Relaxed structures: Fm-3m Ar(110) on I-42d SiO2(110)

4 cells of Ar(110) on 3 of SiO2(110), with [1-10] along [001]; the film is strained by +0.1% and −0.3% in the plane and +0.4% along its normal. The learned potential PET-MAD placed the film on the substrate, for up to three pairs of terminations. DFT then relaxed up to 6 Å on each side of the interface, with the rest of the substrate held and the rest of the film rigid, and the same atoms of each slab alone.

The interface (Ar40O66Si33), relaxed in r2SCAN+rVV10:
139
Lattice="-5.2997 5.0174 0 -4.4754 -10.0349 0 0 0 51.2" pbc="T T F"
O -3.749 -7.956 6.769
O -4.024 -2.938 6.769
O -4.299 2.079 6.769
Si -7.87 -2.54 7.624
Si -2.845 -2.54 7.624
Si -3.119 2.477 7.624
O -7.005 -6.091 7.903
O -7.28 -1.074 7.903
O -2.255 -1.074 7.903
O -7.041 -3.53 8.59
O -2.016 -3.53 8.59
O -2.291 1.488 8.59
Si -7.246 -5.047 9.113
Si -7.521 -0.03 9.113
Si -2.496 -0.03 9.113
O -8.75 -5.293 9.645
O -3.725 -5.293 9.645
O -4 -0.275 9.645
O -6.236 -5.298 10.341
O -6.51 -0.281 10.341
O -1.485 -0.281 10.341
Si -9.763 -5.018 10.867
Si -4.739 -5.018 10.867
Si -5.013 0 10.867
O -4.287 -8.507 11.355
O -4.562 -3.489 11.355
O -4.837 1.528 11.355
O -4.425 -6.001 12.106
O -4.7 -0.984 12.106
O -4.975 4.034 12.106
Si -4.613 -7.526 12.597
Si -4.888 -2.509 12.597
Si -5.162 2.509 12.597
O -6.125 -7.797 13.088
O -6.4 -2.779 13.088
O -1.375 -2.779 13.088
O -3.613 -7.797 13.833
O -3.888 -2.779 13.833
O -4.162 2.238 13.833
Si -7.4 -2.509 14.324
Si -2.375 -2.509 14.324
Si -2.65 2.509 14.324
O -6.938 -6.001 14.815
O -7.213 -0.984 14.815
O -2.188 -0.984 14.815
O -7.075 -3.492 15.56
O -2.05 -3.492 15.56
O -2.325 1.525 15.56
Si -7.263 -5.017 16.051
Si -2.238 -5.017 16.051
Si -2.513 0 16.051
O -8.775 -5.288 16.542
O -3.75 -5.288 16.542
O -4.025 -0.271 16.542
O -6.263 -5.288 17.288
O -6.537 -0.271 17.288
O -1.512 -0.271 17.288
Si -4.75 -5.017 17.779
Si -5.025 0 17.779
Si 0 0 17.779
O -4.288 -8.51 18.27
O -4.563 -3.492 18.27
O -4.837 1.525 18.27
O -4.425 -6.001 19.015
O -4.7 -0.984 19.015
O -4.975 4.034 19.015
Si -4.613 -7.526 19.506
Si -4.888 -2.509 19.506
Si -5.162 2.509 19.506
O -6.129 -7.763 20.018
O -1.382 -2.797 19.964
O -6.406 -2.74 19.999
O -3.629 -7.848 20.737
O -4.172 2.262 20.749
O -3.873 -2.796 20.75
Si -2.339 -2.55 21.241
Si -7.429 -2.501 21.221
Si -2.662 2.477 21.262
O -7.366 -0.985 21.74
O -2.121 -1.035 21.747
O -6.93 -6.066 21.856
O -7.076 -3.517 22.418
O -1.908 -3.53 22.454
O -2.38 1.44 22.45
Si -7.26 -5.001 23.006
Si -2.549 -0.08 22.986
Si -7.405 -0.011 23.032
O -4.004 -0.457 23.474
O -8.741 -5.257 23.588
O -3.627 -5.008 23.655
O -6.174 -5.073 24.222
O -6.435 -0.52 24.171
O -1.446 -0.169 24.188
Si -4.562 -9.38 24.329
Si -4.829 -4.231 24.295
O -4.889 -2.693 24.395
Si -4.945 -0.997 24.734
O -4.301 -8.016 24.932
Ar -3.255 2.441 25.817
O -4.573 -0.687 26.177
Ar -1.54 -2.645 26.31
Ar -4.314 -4.919 26.582
Ar -7.186 -2.995 27.225
Ar -5.392 -9.15 28.243
Ar -6.52 0.072 28.996
Ar -7.654 -6.154 29.065
Ar -3.919 -2.392 29.057
Ar -4.419 -5.723 30.654
Ar -7.015 -3.095 30.915
Ar -0.862 -1.817 30.918
Ar -3.479 0.715 30.916
Ar -4.844 -8.742 32.717
Ar -7.494 -6.233 32.717
Ar -3.932 -2.47 32.717
Ar -6.581 0.039 32.717
Ar -4.388 -5.606 34.556
Ar -7.038 -3.097 34.556
Ar -0.825 -1.843 34.556
Ar -3.475 0.666 34.556
Ar -4.844 -8.742 36.394
Ar -7.494 -6.233 36.394
Ar -3.932 -2.47 36.394
Ar -6.581 0.039 36.394
Ar -4.388 -5.606 38.232
Ar -7.038 -3.097 38.232
Ar -0.825 -1.843 38.232
Ar -3.475 0.666 38.232
Ar -4.848 -8.754 40.221
Ar -7.498 -6.245 40.221
Ar -3.935 -2.482 40.221
Ar -6.585 0.027 40.221
Ar -4.399 -5.642 42.144
Ar -7.048 -3.134 42.144
Ar -3.486 0.63 42.144
Ar -6.136 3.138 42.144
Ar -4.857 -8.775 44.071
Ar -7.506 -6.266 44.071
Ar -3.944 -2.503 44.071
Ar -6.594 0.006 44.071

The strained slab of Fm-3m Ar(110) alone (Ar40), relaxed in r2SCAN+rVV10:
40
Lattice="-5.2997 5.0174 0 -4.4754 -10.0349 0 0 0 30.24" pbc="T T F"
Ar -6.872 -2.878 6.524
Ar -1.021 -1.998 6.529
Ar -3.664 0.519 6.532
Ar -4.231 -5.391 6.55
Ar -4.852 -8.71 8.086
Ar -7.509 -6.211 8.093
Ar -3.94 -2.443 8.734
Ar -6.584 0.076 8.731
Ar -4.506 -5.664 10.319
Ar -7.165 -3.161 10.311
Ar -3.345 0.84 10.319
Ar -6.009 3.35 10.324
Ar -4.848 -8.654 12.362
Ar -7.497 -6.145 12.362
Ar -3.935 -2.382 12.362
Ar -6.585 0.127 12.362
Ar -4.391 -5.518 14.201
Ar -7.041 -3.009 14.201
Ar -0.829 -1.755 14.201
Ar -3.478 0.754 14.201
Ar -4.848 -8.654 16.039
Ar -7.497 -6.145 16.039
Ar -3.935 -2.382 16.039
Ar -6.585 0.127 16.039
Ar -4.391 -5.518 17.877
Ar -7.041 -3.009 17.877
Ar -0.829 -1.755 17.877
Ar -3.478 0.754 17.877
Ar -4.851 -8.666 19.866
Ar -7.501 -6.157 19.866
Ar -3.938 -2.394 19.866
Ar -6.588 0.115 19.866
Ar -4.402 -5.554 21.789
Ar -7.052 -3.046 21.789
Ar -0.839 -1.791 21.789
Ar -3.489 0.718 21.789
Ar -4.86 -8.687 23.716
Ar -7.51 -6.178 23.716
Ar -3.947 -2.415 23.716
Ar -6.597 0.094 23.716
